Relaxed point defects in SbAgCs10Te20Nb4Cu4 (C2)

Each is one defect in a periodic cell, named by the atoms that it adds and removes. Nearby atoms may have rearranged, and its site needn't be the most stable one. Unless it was free, the lattice is the bulk crystal's, which may come from another functional.

One Cu vacancy (Ag2Cs20Cu7Nb8Sb2Te40), relaxed in r2SCAN:
79
Lattice="4.5656 0 -11.5005 0 13.5282 0 18.8548 -20.2923 5.8037" pbc="T T T"
Te 6.887 8.295 -10.611
Te 5.496 -1.504 -9.564
Te 9.658 5.295 -9.486
Cs 11.887 -4.902 -8.621
Cu 11.92 -0.013 -8.56
Cu 7.715 6.82 -8.612
Cs 7.679 1.852 -8.515
Te 14.097 -8.327 -7.77
Te 5.761 5.313 -7.756
Te 9.943 -1.495 -7.691
Te 16.882 -5.354 -6.63
Te 8.531 -5.224 -6.617
Te 12.763 1.456 -6.566
Te 4.361 1.787 -6.437
Nb 14.913 -6.849 -5.759
Cs 14.954 -1.964 -5.758
Cs 6.468 -1.759 -5.763
Cs 10.739 4.843 -5.755
Cs 2.449 5.105 -5.784
Sb 23.394 -20.102 -5.697
Nb 19.16 -13.603 -5.666
Cs 19.186 -8.69 -5.658
Nb 10.785 -0.027 -5.682
Nb 6.565 6.798 -5.743
Te 21.375 -18.403 -4.916
Te 12.955 -5.331 -4.876
Te 17.169 -12.116 -4.78
Te 8.84 1.495 -4.787
Te 4.613 8.314 -4.843
Te 15.723 -8.333 -3.754
Te 20.029 -15.139 -3.695
Te 11.601 -1.516 -3.677
Te 3.191 -1.442 -3.741
Te 7.368 5.295 -3.746
Cu 18.037 -13.655 -2.872
Cu 13.769 -6.82 -2.884
Cs 18.015 -4.991 -2.869
Cs 9.608 -4.881 -2.865
Cu 5.409 6.795 -2.866
Cs 13.827 -11.718 -2.786
Cs 22.27 -11.563 -2.832
Cu 9.652 -0.002 -2.804
Cs 5.395 1.848 -2.782
Ag 22.217 -20.117 -2.747
Te 16.034 -1.615 -2.09
Te 11.8 -8.311 -2.019
Te 7.667 -1.487 -1.963
Te 3.444 5.287 -1.992
Te 20.099 -8.289 -1.876
Te 18.893 -12.19 -0.894
Te 14.615 -5.364 -0.887
Te 6.242 -5.255 -0.873
Te 10.476 1.46 -0.796
Te 2.051 1.866 -0.679
Nb 16.95 -13.759 -0.07
Cs 16.801 -8.816 0.027
Nb 12.638 -6.849 -0.007
Cs 4.256 -1.811 -0.015
Cs 8.453 4.836 -0.004
Nb 4.273 6.775 0.009
Sb 21.026 -20.061 0.096
Cs 12.73 -1.965 0.101
Nb 8.49 -0.029 0.058
Te 19.039 -18.038 0.848
Te 15.076 -12.292 0.923
Te 10.69 -5.33 0.884
Te 6.537 1.482 0.956
Te 17.759 -15.379 1.869
Te 13.447 -8.342 1.997
Te 9.295 -1.535 2.048
Ag 19.953 -19.864 2.849
Cs 11.637 -11.738 2.943
Cs 19.906 -11.554 2.918
Cu 11.497 -6.827 2.873
Cs 15.64 -4.957 2.881
Te 17.866 -8.144 3.758
Te 13.766 -1.532 3.861
Te 16.503 -12.061 4.98
Cs 18.827 -15.204 5.737
